Relaxed structures from a DFT study of MoCl5 adsorbed on Co(0001), with a full layer of H in fcc hollows

They can include metastable forms and reference structures, such as a clean host or a free molecule. Learned potentials proposed many of the starting structures, and made any amorphous part.

A slab (Cl5Co64H16Mo, net moment 116.8 μB), relaxed in r2SCAN+rVV10 with the first 32 atoms held:
86
Lattice="9.8533 0 0 -4.9267 8.5332 0 0 0 28" pbc="T T F"
Co 0 1.422 5
Co 2.463 1.422 5
Co 4.927 1.422 5
Co 7.39 1.422 5
Co -1.232 3.555 5
Co 1.232 3.555 5
Co 3.695 3.555 5
Co 6.158 3.555 5
Co -2.463 5.689 5
Co 0 5.689 5
Co 2.463 5.689 5
Co 4.927 5.689 5
Co -3.695 7.822 5
Co -1.232 7.822 5
Co 1.232 7.822 5
Co 3.695 7.822 5
Co 1.232 0.711 7.001
Co 3.695 0.711 7.001
Co 6.158 0.711 7.001
Co 8.622 0.711 7.001
Co 0 2.844 7.001
Co 2.463 2.844 7.001
Co 4.927 2.844 7.001
Co 7.39 2.844 7.001
Co -1.232 4.978 7.001
Co 1.232 4.978 7.001
Co 3.695 4.978 7.001
Co 6.158 4.978 7.001
Co -2.463 7.111 7.001
Co 0 7.111 7.001
Co 2.463 7.111 7.001
Co 4.927 7.111 7.001
Co -0.04 1.419 9.038
Co 2.471 1.418 9.036
Co 4.921 1.433 9.035
Co 7.364 1.437 9.037
Co -1.249 3.564 9.039
Co 1.214 3.592 9.038
Co 3.674 3.563 9.037
Co 6.143 3.57 9.043
Co -2.485 5.695 9.044
Co -0.025 5.703 9.037
Co 2.451 5.705 9.034
Co 4.912 5.698 9.045
Co -3.711 7.832 9.037
Co -1.246 7.82 9.037
Co 3.676 7.824 9.039
Co 1.213 7.831 9.053
H 1.217 2.136 10.115
Co 3.725 0.691 10.987
Co 8.561 0.699 10.993
Co 4.922 2.868 10.999
Co 7.355 2.867 11.015
Co -1.274 5.004 11.018
Co 1.213 5.032 10.986
Co 3.696 4.997 11.007
Co 6.139 4.986 11.033
Co -2.477 7.102 11.009
Co 2.444 7.133 11.034
Co 4.906 7.106 11.011
Co 1.212 0.71 11.134
Co 6.139 0.705 11.062
Co -0.026 2.864 11.128
Co 2.437 2.856 11.138
Co -0.017 7.134 11.057
H 3.722 2.128 11.89
H 6.143 2.132 11.941
H 8.549 2.127 11.921
H -0.049 4.338 11.915
H 2.481 4.323 11.908
H 4.909 4.286 11.949
H 3.664 6.408 11.938
H 6.141 6.407 11.94
H -2.437 8.499 11.917
H 4.867 8.505 11.929
H 7.362 -0.001 11.989
H 7.368 4.281 11.961
H -1.237 6.41 11.963
H 1.217 6.447 11.951
H 0.005 8.532 12.01
Cl 1.218 2.155 13.151
Cl 4.238 2.104 14.632
Cl 1.767 5.126 14.579
Mo 2.39 3.127 15.438
Cl 0.816 1.849 16.394
Cl 3.331 3.934 17.324

A slab (Cl5Co64H16Mo, net moment 117 μB), relaxed in r2SCAN+rVV10 with the first 32 atoms held:
86
Lattice="9.8533 0 0 -4.9267 8.5332 0 0 0 28" pbc="T T F"
Co 0 1.422 5
Co 2.463 1.422 5
Co 4.927 1.422 5
Co 7.39 1.422 5
Co -1.232 3.555 5
Co 1.232 3.555 5
Co 3.695 3.555 5
Co 6.158 3.555 5
Co -2.463 5.689 5
Co 0 5.689 5
Co 2.463 5.689 5
Co 4.927 5.689 5
Co -3.695 7.822 5
Co -1.232 7.822 5
Co 1.232 7.822 5
Co 3.695 7.822 5
Co 1.232 0.711 7.001
Co 3.695 0.711 7.001
Co 6.158 0.711 7.001
Co 8.622 0.711 7.001
Co 0 2.844 7.001
Co 2.463 2.844 7.001
Co 4.927 2.844 7.001
Co 7.39 2.844 7.001
Co -1.232 4.978 7.001
Co 1.232 4.978 7.001
Co 3.695 4.978 7.001
Co 6.158 4.978 7.001
Co -2.463 7.111 7.001
Co 0 7.111 7.001
Co 2.463 7.111 7.001
Co 4.927 7.111 7.001
Co -0.021 1.434 9.048
Co -2.485 5.699 9.045
Co 2.442 5.7 9.046
Co -1.253 7.835 9.048
Co 2.443 1.434 9.051
Co 4.906 1.435 9.053
Co 7.366 1.434 9.053
Co -1.255 3.565 9.052
Co 1.21 3.567 9.051
Co 3.676 3.566 9.052
Co 6.136 3.566 9.052
Co -0.02 5.702 9.052
Co 4.906 5.706 9.056
Co -3.72 7.832 9.056
Co 1.209 7.838 9.051
Co 3.676 7.833 9.054
Co 1.215 0.727 11.024
Co 3.675 0.723 11.037
Co 6.138 0.721 11.041
Co 8.589 0.733 11.031
Co -0.03 2.861 11.035
Co 2.446 2.861 11.029
Co 4.901 2.861 11.045
Co 7.371 2.856 11.037
Co -1.25 4.985 11.024
Co 1.21 4.99 11.045
Co 3.672 4.972 11.024
Co 6.133 4.979 11.03
Co -2.479 7.124 11.019
Co -0.019 7.126 11.034
Co 2.422 7.129 11.02
Co 4.905 7.126 11.056
H -0.027 0.052 11.929
H 1.212 2.164 11.929
H 7.372 4.276 11.948
H -3.682 6.392 11.928
H -1.244 6.411 11.931
H 3.63 6.386 11.898
H -2.477 8.53 11.943
H 4.905 0.011 11.966
H 7.38 0.004 11.964
H 3.669 2.139 11.964
H 6.138 2.147 11.959
H 8.604 2.144 11.97
H -0.018 4.276 11.966
H 2.443 4.278 11.966
H 4.908 4.286 11.974
H 1.209 6.409 11.967
Cl 4.568 7.09 14.278
Cl 1.56 1.137 14.586
Cl -2.279 5.928 14.601
Mo -3.364 7.644 15.591
Cl -1.456 8.211 16.756
Cl 5.308 7.302 17.445

A slab (Cl5Co64H16Mo, net moment 117.1 μB), relaxed in r2SCAN+rVV10 with the first 32 atoms held:
86
Lattice="9.8533 0 0 -4.9267 8.5332 0 0 0 28" pbc="T T F"
Co 0 1.422 5
Co 2.463 1.422 5
Co 4.927 1.422 5
Co 7.39 1.422 5
Co -1.232 3.555 5
Co 1.232 3.555 5
Co 3.695 3.555 5
Co 6.158 3.555 5
Co -2.463 5.689 5
Co 0 5.689 5
Co 2.463 5.689 5
Co 4.927 5.689 5
Co -3.695 7.822 5
Co -1.232 7.822 5
Co 1.232 7.822 5
Co 3.695 7.822 5
Co 1.232 0.711 7.001
Co 3.695 0.711 7.001
Co 6.158 0.711 7.001
Co 8.622 0.711 7.001
Co 0 2.844 7.001
Co 2.463 2.844 7.001
Co 4.927 2.844 7.001
Co 7.39 2.844 7.001
Co -1.232 4.978 7.001
Co 1.232 4.978 7.001
Co 3.695 4.978 7.001
Co 6.158 4.978 7.001
Co -2.463 7.111 7.001
Co 0 7.111 7.001
Co 2.463 7.111 7.001
Co 4.927 7.111 7.001
Co 2.439 1.436 9.048
Co 1.207 3.571 9.049
Co 3.672 3.57 9.05
Co -1.255 7.834 9.05
Co -0.023 1.436 9.053
Co 4.904 1.436 9.05
Co 7.367 1.437 9.051
Co -1.257 3.571 9.053
Co 6.135 3.569 9.052
Co -2.486 5.701 9.054
Co -0.025 5.702 9.056
Co 2.438 5.702 9.055
Co 4.904 5.702 9.051
Co -3.718 7.835 9.053
Co 1.208 7.835 9.054
Co 3.671 7.835 9.053
Co 1.21 0.725 11.025
Co 3.676 0.723 11.025
Co 6.138 0.717 11.03
Co 8.59 0.729 11.036
Co -0.033 2.862 11.032
Co 2.441 2.865 11.023
Co 4.899 2.856 11.026
Co 7.375 2.86 11.037
Co -1.257 4.992 11.044
Co 1.209 4.99 11.04
Co 3.666 4.998 11.03
Co 6.141 4.998 11.036
Co -2.487 7.116 11.034
Co -0.024 7.126 11.039
Co 2.442 7.125 11.045
Co 4.903 7.116 11.037
H 9.814 0.003 11.932
H 3.645 2.129 11.94
H 6.154 2.135 11.932
H 1.209 2.173 11.925
H 4.904 4.298 11.93
H -2.462 8.53 11.931
H 4.909 0.023 11.954
H 7.37 0.011 11.969
H 8.606 2.14 11.972
H -0.022 4.277 11.963
H 2.453 4.275 11.956
H 7.362 4.275 11.969
H -1.254 6.412 11.965
H 1.213 6.413 11.965
H 3.674 6.411 11.971
H 6.138 6.418 11.973
Cl 1.226 0.781 14.456
Cl 4.948 2.906 14.475
Cl -0.704 8.378 14.843
Cl 1.946 3.837 14.865
Mo 3.086 1.84 15.264
Cl 3.08 1.823 17.463

A slab (Cl5Co64H16Mo, net moment 116.9 μB), relaxed in r2SCAN+rVV10 with the first 32 atoms held:
86
Lattice="9.8533 0 0 -4.9267 8.5332 0 0 0 28" pbc="T T F"
Co 0 1.422 5
Co 2.463 1.422 5
Co 4.927 1.422 5
Co 7.39 1.422 5
Co -1.232 3.555 5
Co 1.232 3.555 5
Co 3.695 3.555 5
Co 6.158 3.555 5
Co -2.463 5.689 5
Co 0 5.689 5
Co 2.463 5.689 5
Co 4.927 5.689 5
Co -3.695 7.822 5
Co -1.232 7.822 5
Co 1.232 7.822 5
Co 3.695 7.822 5
Co 1.232 0.711 7.001
Co 3.695 0.711 7.001
Co 6.158 0.711 7.001
Co 8.622 0.711 7.001
Co 0 2.844 7.001
Co 2.463 2.844 7.001
Co 4.927 2.844 7.001
Co 7.39 2.844 7.001
Co -1.232 4.978 7.001
Co 1.232 4.978 7.001
Co 3.695 4.978 7.001
Co 6.158 4.978 7.001
Co -2.463 7.111 7.001
Co 0 7.111 7.001
Co 2.463 7.111 7.001
Co 4.927 7.111 7.001
Co -0.041 1.419 9.039
Co 2.47 1.417 9.036
Co 4.92 1.436 9.037
Co 7.365 1.436 9.036
Co -1.248 3.566 9.039
Co 1.213 3.592 9.038
Co 3.678 3.564 9.037
Co 6.142 3.571 9.043
Co -2.484 5.695 9.043
Co -0.026 5.704 9.037
Co 2.451 5.704 9.039
Co 4.91 5.697 9.044
Co -3.712 7.836 9.037
Co -1.245 7.821 9.035
Co 3.674 7.825 9.034
Co 1.214 7.833 9.053
H 1.22 2.143 10.116
Co 3.727 0.695 10.988
Co 8.568 0.701 10.988
Co 4.928 2.861 11.009
Co 7.346 2.869 11.017
Co -1.268 4.996 11.016
Co 1.211 5.036 10.993
Co 3.69 4.999 11.013
Co 6.141 4.99 11.031
Co -2.485 7.105 10.998
Co 2.436 7.114 11.032
Co 4.907 7.102 11.008
Co 1.208 0.728 11.142
Co 6.126 0.715 11.053
Co -0.028 2.857 11.132
Co 2.455 2.862 11.127
Co -0.005 7.132 11.065
H 3.736 2.127 11.914
H 8.535 2.144 11.913
H -0.031 4.333 11.924
H 2.457 4.33 11.926
H 4.912 4.279 11.941
H -1.238 6.411 11.941
H 3.673 6.424 11.943
H 6.128 6.405 11.94
H -2.441 8.517 11.892
H 2.411 8.52 11.94
H 4.888 8.485 11.916
H 6.149 2.133 11.962
H 7.366 4.279 11.962
H 1.218 6.426 11.989
H -0.001 8.531 12.015
Cl 1.204 2.132 13.154
Cl 8.541 0.441 14.551
Cl -2.494 7.886 14.629
Mo 0.764 0.651 15.429
Cl 1.317 2.594 16.401
Cl -4.555 7.993 17.305

A slab (Cl5Co64H16Mo, net moment 100.5 μB), relaxed in rev-vdW-DF2 with the first 32 atoms held:
86
Lattice="9.8918 0 0 -4.9459 8.5665 0 0 0 28.1092" pbc="T T F"
Co 0 1.428 5.019
Co 2.473 1.428 5.019
Co 4.946 1.428 5.019
Co 7.419 1.428 5.019
Co -1.237 3.569 5.019
Co 1.237 3.569 5.019
Co 3.709 3.569 5.019
Co 6.182 3.569 5.019
Co -2.473 5.711 5.019
Co 0 5.711 5.019
Co 2.473 5.711 5.019
Co 4.946 5.711 5.019
Co -3.709 7.853 5.019
Co -1.237 7.853 5.019
Co 1.237 7.853 5.019
Co 3.709 7.853 5.019
Co 1.237 0.714 7.028
Co 3.709 0.714 7.028
Co 6.182 0.714 7.028
Co 8.656 0.714 7.028
Co 0 2.855 7.028
Co 2.473 2.855 7.028
Co 4.946 2.855 7.028
Co 7.419 2.855 7.028
Co -1.237 4.997 7.028
Co 1.237 4.997 7.028
Co 3.709 4.997 7.028
Co 6.182 4.997 7.028
Co -2.473 7.139 7.028
Co 0 7.139 7.028
Co 2.473 7.139 7.028
Co 4.946 7.139 7.028
Co -0.025 1.412 9.037
Co 2.494 1.412 9.035
Co 4.947 1.431 9.044
Co 7.413 1.429 9.047
Co 1.234 3.597 9.036
Co 6.182 3.572 9.041
Co -2.475 5.711 9.044
Co -0.003 5.715 9.046
Co 2.475 5.713 9.045
Co 4.948 5.71 9.042
Co -1.236 7.849 9.045
Co 3.707 7.848 9.045
Co 1.235 7.853 9.047
Co -1.234 3.569 9.061
Co 3.71 3.571 9.06
Co -3.71 7.858 9.061
H 1.231 2.137 10.094
Co 3.739 0.701 11.012
Co 6.178 0.714 11.032
Co 8.622 0.697 11.015
Co 4.963 2.858 11.029
Co 7.404 2.86 11.025
Co -1.244 5.01 11.029
Co 1.236 5.028 11.017
Co 3.718 5.01 11.03
Co 6.183 4.998 11.027
Co -2.468 7.127 11.022
Co 0 7.139 11.034
Co 2.469 7.137 11.029
Co 4.942 7.126 11.02
Co 1.233 0.71 11.127
Co -0.02 2.863 11.105
Co 2.503 2.873 11.077
H 3.771 2.128 11.939
H 8.584 2.136 11.94
H -0.015 4.344 11.945
H 2.482 4.344 11.944
H 6.173 6.434 11.95
H -2.436 8.531 11.932
H 4.907 8.512 11.932
H 6.182 2.143 11.962
H -2.47 4.283 11.952
H 4.939 4.285 11.955
H -1.238 6.426 11.959
H 1.234 6.435 11.967
H 3.711 6.431 11.959
H 0.003 8.563 11.964
H 2.445 8.554 11.954
Cl 1.217 2.11 13.153
Cl 8.644 0.445 14.614
Cl -2.432 8.046 14.728
Mo 0.828 0.812 15.416
Cl 1.313 2.814 16.314
Cl -4.45 8.313 17.393

A slab (Cl5Co64H16Mo, net moment 102.7 μB), relaxed in vdW-DF2 with the first 32 atoms held:
86
Lattice="10.2031 0 0 -5.1016 8.8362 0 0 0 28.994" pbc="T T F"
Co 0 1.472 5.178
Co 2.55 1.472 5.178
Co 5.102 1.472 5.178
Co 7.652 1.472 5.178
Co -1.276 3.681 5.178
Co 1.276 3.681 5.178
Co 3.826 3.681 5.178
Co 6.377 3.681 5.178
Co -2.55 5.891 5.178
Co 0 5.891 5.178
Co 2.55 5.891 5.178
Co 5.102 5.891 5.178
Co -3.826 8.1 5.178
Co -1.276 8.1 5.178
Co 1.276 8.1 5.178
Co 3.826 8.1 5.178
Co 1.276 0.736 7.25
Co 3.826 0.736 7.25
Co 6.377 0.736 7.25
Co 8.928 0.736 7.25
Co 0 2.945 7.25
Co 2.55 2.945 7.25
Co 5.102 2.945 7.25
Co 7.652 2.945 7.25
Co -1.276 5.155 7.25
Co 1.276 5.155 7.25
Co 3.826 5.155 7.25
Co 6.377 5.155 7.25
Co -2.55 7.363 7.25
Co 0 7.363 7.25
Co 2.55 7.363 7.25
Co 5.102 7.363 7.25
Co -0.029 1.456 9.32
Co 2.572 1.456 9.318
Co 5.102 1.477 9.332
Co 7.645 1.475 9.333
Co -1.278 3.684 9.34
Co 1.272 3.714 9.318
Co 3.827 3.686 9.34
Co 6.374 3.686 9.328
Co -2.555 5.891 9.33
Co -0.005 5.896 9.334
Co 2.551 5.894 9.333
Co 5.102 5.89 9.329
Co -3.829 8.104 9.339
Co -1.276 8.097 9.331
Co 1.272 8.102 9.334
Co 3.821 8.096 9.331
H 1.268 2.207 10.46
Co 3.859 0.723 11.36
Co 6.372 0.738 11.39
Co 8.89 0.72 11.362
Co 2.571 2.96 11.427
Co 5.12 2.951 11.38
Co 7.631 2.953 11.375
Co -1.288 5.171 11.378
Co 1.274 5.19 11.369
Co 3.835 5.172 11.38
Co 6.374 5.158 11.381
Co -2.548 7.35 11.37
Co 5.095 7.349 11.367
Co 0 7.365 11.39
Co 2.544 7.363 11.385
Co 1.27 0.742 11.478
Co -0.018 2.953 11.45
H 3.872 2.208 12.247
H 8.866 2.21 12.248
H -2.527 8.807 12.236
H 5.071 8.793 12.24
H 6.372 2.208 12.288
H 5.093 4.423 12.275
H 7.647 4.424 12.272
H -0.02 4.466 12.256
H 2.56 4.464 12.256
H -1.275 6.634 12.281
H 1.27 6.643 12.294
H 3.82 6.636 12.282
H 6.366 6.635 12.269
H 0.004 8.832 12.289
H 2.522 8.826 12.281
Cl 1.26 2.175 13.66
Cl 9.028 0.217 15.112
Cl -2.395 8.254 15.164
Mo 0.921 0.627 15.983
Cl 1.325 2.644 16.986
Cl -4.46 8.225 17.917
